Relaxed structures: I-4 ZnGa2Te4(100) on Fm-3m PbS(100)

1 cell of ZnGa2Te4(100) on 4 of PbS(100), with [010] along [001]; the film is strained by +0.6% and −0.5% in the plane and +0.1% along its normal. The learned potential PET-MAD placed the film on the substrate, for up to three pairs of terminations. DFT then relaxed up to 6 Å on each side of the interface, with the rest of the substrate held and the rest of the film rigid, and the same atoms of each slab alone.

The interface (16 Ga, 32 Pb, 32 S, 32 Te and 8 Zn atoms), relaxed in r2SCAN+rVV10:
120
Lattice="4.2033 4.2033 0 -8.4066 8.4066 0 0 0 61.44" pbc="T T F"
S 0.006 0.008 6.744
Pb -2.097 2.104 6.698
S -4.197 4.211 6.744
S 0.006 4.211 6.744
Pb -6.301 6.307 6.698
Pb -2.097 6.307 6.698
S -4.197 8.414 6.744
Pb -6.3 10.511 6.698
S -2.096 2.099 9.475
Pb -4.201 4.201 9.519
Pb 0.003 4.201 9.519
S -6.3 6.302 9.475
S -2.096 6.302 9.475
Pb -8.404 8.404 9.519
Pb -4.201 8.404 9.519
S -6.3 10.505 9.475
S 0 0 12.628
Pb -2.102 2.102 12.628
Pb 2.102 2.102 12.628
S -4.203 4.203 12.628
S 0 4.203 12.628
Pb -6.305 6.305 12.628
Pb -2.102 6.305 12.628
S -4.203 8.407 12.628
Pb 0 0 15.6
S -2.102 2.102 15.6
S 2.102 2.102 15.6
Pb -4.203 4.203 15.6
Pb 0 4.203 15.6
S -6.305 6.305 15.6
S -2.102 6.305 15.6
Pb -4.203 8.407 15.6
S 0 0 18.572
Pb -2.102 2.102 18.572
Pb 2.102 2.102 18.572
S -4.203 4.203 18.572
S 0 4.203 18.572
Pb -6.305 6.305 18.572
Pb -2.102 6.305 18.572
S -4.203 8.407 18.572
Pb 0 0 21.544
S -2.102 2.102 21.544
S 2.102 2.102 21.544
Pb -4.203 4.203 21.544
Pb 0 4.203 21.544
S -6.305 6.305 21.544
S -2.102 6.305 21.544
Pb -4.203 8.407 21.544
Pb 2.09 2.116 24.62
S -4.194 4.211 24.622
S -0.01 4.202 24.636
Pb -6.299 6.3 24.618
Pb -2.093 6.294 24.604
Pb 2.094 6.298 24.612
S -4.204 12.605 24.624
S -4.206 8.415 24.664
S 2.08 2.082 27.435
S -6.29 6.312 27.438
S -2.09 6.349 27.403
S 2.103 6.294 27.418
Pb -8.36 8.412 27.428
Pb -4.21 8.399 27.441
Pb -0.034 8.392 27.445
Pb -0.026 4.187 27.488
Te -2.183 4.401 30.372
Te 2.198 4.361 30.412
Ga -2.096 2.33 31.862
Ga 2.059 2.833 32.42
Zn -1.992 5.903 32.387
Te -4.028 10.606 33.408
Te -4.32 6.464 33.453
Te -0.087 2.339 33.688
Te 0.161 6.329 33.714
Zn 0.055 0.099 35.072
Ga -4.187 4.359 35.063
Ga -4.173 8.543 35.07
Te 1.991 4.34 36.475
Te -1.943 4.352 36.463
Te -2.067 8.689 36.646
Te -6.265 8.421 36.665
Ga -2.073 2.249 38.052
Ga 2.133 2.247 38.058
Zn -2.068 6.454 38.063
Te -4.314 6.441 39.467
Te -4.044 10.657 39.456
Te 0.034 2.384 39.638
Te 0.04 6.319 39.658
Ga -4.174 8.554 41.044
Zn 0.034 0.149 41.055
Ga -4.172 4.349 41.051
Te -1.943 4.352 42.448
Te 1.991 4.34 42.46
Te -2.067 8.689 42.631
Te -6.265 8.421 42.65
Ga -2.073 2.249 44.037
Ga 2.133 2.247 44.044
Zn -2.068 6.454 44.048
Te -4.044 10.657 45.441
Te -4.314 6.441 45.452
Te 0.034 2.384 45.623
Te 0.04 6.319 45.643
Zn 0.034 0.149 47.04
Ga -4.172 4.349 47.036
Ga -4.174 8.554 47.03
Te 1.991 4.34 48.445
Te -1.943 4.352 48.433
Te -6.265 8.421 48.635
Te -2.067 8.689 48.616
Ga -2.055 2.247 50.018
Ga 2.135 2.26 50.032
Zn -2.043 6.433 50.029
Te -4.293 6.575 51.4
Te -4.038 10.538 51.395
Te 0.029 2.381 51.636
Te 0.069 6.299 51.671
Zn -7.765 8.487 52.733
Ga -0.549 8.609 52.66
Ga -4.251 8.585 53.239
Te -2.066 8.449 54.657
Te -6.287 8.653 54.754

The strained slab of I-4 ZnGa2Te4(100) alone (16 Ga, 32 Te and 8 Zn atoms), relaxed in r2SCAN+rVV10:
56
Lattice="4.2033 4.2033 0 -8.4066 8.4066 0 0 0 38.4" pbc="T T F"
Te -2.201 4.365 6.997
Te 2.254 4.34 7.099
Ga -2.097 2.327 8.497
Zn -1.979 5.849 9.008
Ga 2.062 2.832 9.089
Te -4.301 6.455 10.103
Te -4.025 10.608 10.069
Te -0.09 2.356 10.345
Te 0.163 6.32 10.355
Zn 0.062 0.111 11.722
Ga -4.182 4.35 11.707
Ga -4.165 8.534 11.719
Te 1.997 4.339 13.125
Te -1.937 4.351 13.113
Te -6.259 8.42 13.315
Te -2.061 8.688 13.296
Ga -2.067 2.248 14.702
Ga 2.139 2.246 14.709
Zn -2.062 6.453 14.713
Te -4.308 6.441 16.117
Te -4.038 10.656 16.106
Te 0.04 2.383 16.288
Te 0.046 6.318 16.308
Zn 0.04 0.148 17.705
Ga -4.166 4.348 17.701
Ga -4.168 8.553 17.695
Te 1.997 4.339 19.11
Te -1.937 4.351 19.098
Te -6.259 8.42 19.3
Te -2.061 8.688 19.281
Ga -2.067 2.248 20.687
Ga 2.139 2.246 20.694
Zn -2.062 6.453 20.698
Te -4.308 6.441 22.102
Te -4.038 10.656 22.091
Te 0.04 2.383 22.274
Te 0.046 6.318 22.293
Zn 0.04 0.148 23.691
Ga -4.166 4.348 23.686
Ga -4.168 8.553 23.68
Te 1.997 4.339 25.095
Te -1.937 4.351 25.083
Te -6.259 8.42 25.285
Te -2.061 8.688 25.266
Ga -2.049 2.246 26.668
Ga 2.14 2.259 26.682
Zn -2.038 6.432 26.679
Te -4.287 6.574 28.05
Te -4.032 10.537 28.045
Te 0.035 2.381 28.286
Te 0.075 6.298 28.321
Ga -0.543 8.608 29.31
Zn -7.76 8.486 29.383
Ga -4.245 8.585 29.889
Te -2.061 8.448 31.307
Te -6.281 8.652 31.404
